Relaxed crystal structures

Ni2Mn3O6 (C2), relaxed in r2SCAN+U:
{"group": "C2", "cell": {"a": 5.383, "b": 8.776, "c": 5.301, "beta": 111.86}, "sites": [["Mn", "2a", 0, 0.1667, 0], ["Ni", "2a", 0, 0.8239, 0], ["Ni", "2b", 0, -0.0018, 0.5], ["Mn", "2b", 0, 0.3378, 0.5], ["Mn", "2b", 0, 0.6603, 0.5], ["O", "4c", 0.2567, -0.0036, 0.2874], ["O", "4c", 0.2962, 0.3163, 0.2617], ["O", "4c", 0.2817, 0.6824, 0.2687]]}

NiCr2O4 (P2/m), relaxed in r2SCAN+U:
{"group": "P2/m", "cell": {"a": 4.943, "b": 2.961, "c": 5.048, "beta": 107.33}, "sites": [["Cr", "1a", 0, 0, 0], ["Cr", "1e", 0.5, 0.5, 0], ["Ni", "1f", 0, 0.5, 0.5], ["O", "2m", 0.7412, 0, 0.2306], ["O", "2n", 0.2215, 0.5, 0.2174]]}

NiFe2O4 (Imma), relaxed in r2SCAN+U:
{"group": "Imma", "cell": {"a": 5.95, "b": 6.114, "c": 8.281}, "sites": [["Ni", "4e", 0, 0.25, 0.6327], ["Fe", "4a", 0, 0, 0], ["Fe", "4c", 0.25, 0.25, 0.25], ["O", "8h", 0, 0.0264, 0.2436], ["O", "8i", 0.2294, 0.25, 0.0045]]}

NiMn3O5 (Cmcm), relaxed in r2SCAN+U:
{"group": "Cmcm", "cell": {"a": 2.874, "b": 9.69, "c": 13.077}, "sites": [["Ni", "4a", 0, 0, 0], ["Mn", "8f", 0, 0.2551, 0.1124], ["Mn", "4c", 0, 0.5075, 0.25], ["O", "4c", 0, 0.1529, 0.25], ["O", "8f", 0, 0.3624, 0.5534], ["O", "8f", 0, 0.1103, 0.6381]]}
